Relaxed structures: Pna21 ZnGeN2(100) on Pmn21 Cu2HgSiS4(110)

2 cells of ZnGeN2(100) on 1 of Cu2HgSiS4(110), with [010] along [001]; the film is strained by −2.7% and −4.2% in the plane and +2.4% along its normal. The learned potential PET-MAD placed the film on the substrate, for up to three pairs of terminations. DFT then relaxed up to 6 Å on each side of the interface, with the rest of the substrate held and the rest of the film rigid, and the same atoms of each slab alone.

The interface (20 Cu, 28 Ge, 10 Hg, 56 N, 40 S, 10 Si and 28 Zn atoms), relaxed in r2SCAN+rVV10:
192
Lattice="6.249 0 0 0 9.9333 0 0 0 57.6" pbc="T T F"
S 2.653 6.354 7.279
Hg 0.293 6.778 7.795
S 5.318 8.932 7.775
Cu 3.236 8.271 8.271
S 2.356 3.084 8.391
Si 3.094 4.982 8.873
S 5.25 4.908 8.971
Cu 0.268 3.074 9.071
S 2.049 9.687 9.478
Si 6.173 9.505 9.644
S 5.309 1.482 10.017
Cu 3.021 1.746 10.087
S 2.293 5.674 10.768
Cu 0.012 5.895 10.787
Hg 3.151 8.056 11.226
S 5.701 8.095 11.207
Hg 0.061 2.349 12.238
S 2.575 2.302 12.247
Cu 3.132 4.486 12.542
S 5.402 4.717 12.611
Cu 0.008 8.818 13.291
S 2.277 8.924 13.507
Si 3.1 0.942 13.816
S 5.23 0.814 13.967
S 2.106 5.47 14.334
Si 6.225 5.343 14.484
S 5.402 7.294 14.793
Cu 3.132 7.399 15.01
S 2.277 1.568 15.69
Cu 0.008 1.798 15.758
Hg 3.166 3.953 16.126
S 5.702 3.997 16.073
Hg 0.042 8.116 17.074
S 2.578 8.071 17.127
Cu 3.132 0.337 17.441
S 5.402 0.568 17.509
Cu 0.008 4.669 18.19
S 2.277 4.775 18.406
Si 3.1 6.726 18.715
S 5.23 6.598 18.866
S 2.106 1.321 19.233
Si 6.225 1.194 19.383
S 5.402 3.145 19.692
Cu 3.132 3.25 19.908
S 2.277 7.352 20.589
Cu 0.008 7.583 20.657
Hg 3.166 9.737 21.025
S 5.702 9.782 20.972
S 2.578 3.922 22.026
Hg 0.042 3.967 21.973
Cu 3.132 6.121 22.34
S 5.402 6.352 22.408
Cu 0.008 0.52 23.089
S 2.277 0.626 23.305
Si 3.1 2.577 23.614
S 5.23 2.449 23.765
S 2.106 7.106 24.131
Si 6.225 6.978 24.282
S 5.402 8.929 24.591
Cu 3.132 9.034 24.807
S 2.277 3.203 25.488
Cu 0.008 3.434 25.556
Hg 3.203 5.567 25.882
S 5.716 5.663 25.886
Hg 6.243 9.617 26.922
S 2.533 9.686 26.945
Cu 3.137 1.996 27.269
S 5.426 2.145 27.255
Cu 6.226 6.496 27.984
S 2.261 6.235 28.118
Si 2.93 8.2 28.457
S 5.054 8.328 28.875
Si 6.179 3.105 29.007
S 2.145 2.991 29.088
S 5.329 4.936 29.391
S 1.786 8.579 30.195
Cu 3.219 4.735 30.365
S 5.561 1.848 30.624
Hg 2.499 1.214 30.707
Cu 5.736 9.421 30.777
N 2.75 5.018 32.265
Zn 2.616 8.069 32.366
N 2.727 0.116 32.527
Ge 5.757 3.071 32.621
N 5.724 4.847 32.632
Zn 2.632 3.152 32.695
Ge 5.756 7.996 32.728
N 5.704 9.795 32.734
Zn 1.162 5.491 33.32
Ge 4.17 5.471 33.308
N 4.202 7.326 33.323
Zn 1.118 0.535 33.534
Ge 4.175 0.58 33.483
N 4.285 2.397 33.461
N 1.041 7.47 33.549
N 0.986 2.5 33.57
N 4.14 0.013 35.241
N 4.118 5.039 35.166
Ge 1.07 3.061 35.349
Zn 4.231 3.07 35.347
Zn 4.215 7.96 35.294
N 1.175 4.88 35.351
Ge 1.087 7.993 35.353
N 1.168 9.815 35.422
Ge 2.67 0.552 36.219
N 2.561 2.38 36.168
Ge 2.668 5.51 36.194
Zn 5.752 5.493 36.224
N 2.57 7.341 36.178
Zn 5.76 0.538 36.272
N 5.861 7.479 36.338
N 5.866 2.519 36.352
N 2.743 0.035 37.985
N 2.743 5.002 37.985
Zn 2.634 3.02 38.079
Ge 5.789 3.035 38.123
Zn 2.634 7.987 38.079
Ge 5.789 8.002 38.123
N 5.694 4.864 38.165
N 5.694 9.831 38.165
Zn 1.108 0.535 39.037
Ge 4.202 0.553 38.995
N 4.297 2.382 38.952
Zn 1.108 5.502 39.037
Ge 4.202 5.52 38.995
N 4.297 7.348 38.952
N 1.002 2.519 39.132
N 1.002 7.486 39.132
N 4.126 0.036 40.771
N 4.126 5.003 40.771
Ge 1.078 3.036 40.908
Zn 4.234 3.019 40.865
Ge 1.078 8.003 40.908
Zn 4.234 7.986 40.865
N 1.171 4.865 40.951
N 1.171 9.832 40.951
N 2.57 2.381 41.738
N 2.57 7.348 41.738
Zn 5.758 0.537 41.824
Ge 2.664 0.553 41.779
Ge 2.664 5.52 41.779
Zn 5.758 5.503 41.824
N 5.868 2.519 41.916
N 5.868 7.485 41.916
N 2.743 0.035 43.555
Zn 2.634 3.02 43.649
N 2.743 5.002 43.555
Zn 2.634 7.987 43.649
Ge 5.789 3.035 43.693
N 5.694 4.864 43.735
Ge 5.789 8.002 43.693
N 5.694 9.831 43.735
N 4.297 2.382 44.522
N 4.297 7.348 44.522
Zn 1.108 0.535 44.608
Ge 4.202 0.553 44.565
Zn 1.108 5.502 44.608
Ge 4.202 5.52 44.565
N 1.002 2.519 44.702
N 1.002 7.486 44.702
N 4.127 0.03 46.339
N 4.127 4.996 46.339
Zn 4.24 3.014 46.447
Zn 4.24 7.981 46.447
Ge 1.063 3.018 46.49
N 1.156 4.853 46.508
Ge 1.063 7.984 46.49
N 1.156 9.82 46.508
Ge 2.646 0.566 47.289
N 2.572 2.384 47.303
Ge 2.646 5.532 47.289
N 2.572 7.351 47.303
Zn 5.769 0.554 47.356
Zn 5.769 5.521 47.356
N 5.854 2.531 47.51
N 5.854 7.498 47.51
N 2.74 0.016 49.092
N 2.74 4.983 49.092
Zn 2.601 3.026 49.306
Zn 2.601 7.993 49.306
Ge 5.887 3 49.37
N 5.755 4.841 49.35
Ge 5.887 7.967 49.37
N 5.755 9.808 49.35
Ge 4.246 0.682 49.796
Ge 4.246 5.649 49.796
Zn 1.134 0.713 50.047
Zn 1.134 5.679 50.047
N 4.298 2.396 50.082
N 4.298 7.363 50.082
N 1.055 2.563 50.342
N 1.055 7.529 50.342

The strained slab of Pna21 ZnGeN2(100) alone (28 Ge, 56 N and 28 Zn atoms), relaxed in r2SCAN+rVV10:
112
Lattice="6.249 0 0 0 9.9333 0 0 0 32" pbc="T T F"
N 2.666 0.063 6.989
N 2.665 5.03 6.989
Zn 2.587 3.171 7.284
N 5.683 4.867 7.264
Zn 2.587 8.137 7.284
N 5.683 9.834 7.264
Ge 5.728 3.147 7.528
Ge 5.728 8.114 7.528
Zn 1.125 0.524 8.034
Ge 4.087 0.502 7.959
N 4.218 2.342 8.007
Zn 1.125 5.491 8.034
Ge 4.087 5.469 7.959
N 4.218 7.309 8.007
N 0.984 2.481 8.253
N 0.984 7.448 8.253
N 4.124 0.034 9.828
N 4.124 5 9.828
Ge 1.08 3.038 10.047
Zn 4.209 3.024 9.983
N 1.157 4.854 10.044
Ge 1.08 8.005 10.047
Zn 4.209 7.99 9.983
N 1.157 9.821 10.044
Ge 2.669 0.523 10.848
N 2.57 2.357 10.832
Ge 2.669 5.49 10.848
N 2.57 7.323 10.832
Zn 5.736 0.518 10.889
Zn 5.736 5.484 10.889
N 5.851 2.502 11.003
N 5.851 7.468 11.003
N 2.73 0.024 12.639
N 2.73 4.99 12.639
Zn 2.621 3.008 12.733
Zn 2.621 7.975 12.733
Ge 5.776 3.024 12.777
N 5.681 4.853 12.819
Ge 5.776 7.99 12.777
N 5.681 9.819 12.819
Ge 4.189 0.542 13.649
N 4.284 2.37 13.606
Ge 4.189 5.508 13.649
N 4.284 7.337 13.606
Zn 1.095 0.524 13.692
Zn 1.095 5.49 13.692
N 0.989 2.508 13.786
N 0.989 7.475 13.786
N 4.113 0.025 15.425
N 4.113 4.991 15.425
Zn 4.221 3.007 15.519
Zn 4.221 7.974 15.519
Ge 1.065 3.025 15.562
N 1.158 4.854 15.605
Ge 1.065 7.991 15.562
N 1.158 9.82 15.605
Ge 2.651 0.542 16.433
N 2.557 2.37 16.392
Ge 2.651 5.508 16.433
N 2.557 7.336 16.392
Zn 5.744 0.525 16.479
Zn 5.744 5.492 16.479
N 5.855 2.507 16.571
N 5.855 7.474 16.571
N 2.73 0.024 18.21
N 2.73 4.99 18.21
Zn 2.621 3.008 18.304
Ge 5.776 3.024 18.347
Zn 2.621 7.975 18.304
Ge 5.776 7.99 18.347
N 5.681 4.853 18.39
N 5.681 9.819 18.39
Ge 4.189 0.542 19.22
N 4.284 2.37 19.176
Ge 4.189 5.508 19.22
N 4.284 7.337 19.176
Zn 1.095 0.524 19.262
Zn 1.095 5.49 19.262
N 0.989 2.508 19.356
N 0.989 7.475 19.356
N 4.113 0.018 20.994
N 4.113 4.985 20.994
Ge 1.05 3.006 21.145
Zn 4.227 3.003 21.101
Ge 1.05 7.973 21.145
Zn 4.227 7.969 21.101
N 1.143 4.842 21.162
N 1.143 9.808 21.162
Ge 2.632 0.554 21.944
Ge 2.632 5.521 21.944
Zn 5.755 0.542 22.01
N 2.559 2.373 21.957
Zn 5.755 5.509 22.01
N 2.559 7.339 21.957
N 5.841 2.52 22.164
N 5.841 7.486 22.164
N 2.727 0.005 23.746
N 2.727 4.971 23.746
Zn 2.588 3.015 23.96
Ge 5.874 2.989 24.024
N 5.742 4.83 24.005
Zn 2.588 7.982 23.96
Ge 5.874 7.956 24.024
N 5.742 9.796 24.005
Ge 4.233 0.671 24.45
Ge 4.233 5.637 24.45
Zn 1.121 0.701 24.702
N 4.285 2.385 24.736
Zn 1.121 5.668 24.702
N 4.285 7.351 24.736
N 1.042 2.551 24.997
N 1.042 7.518 24.997
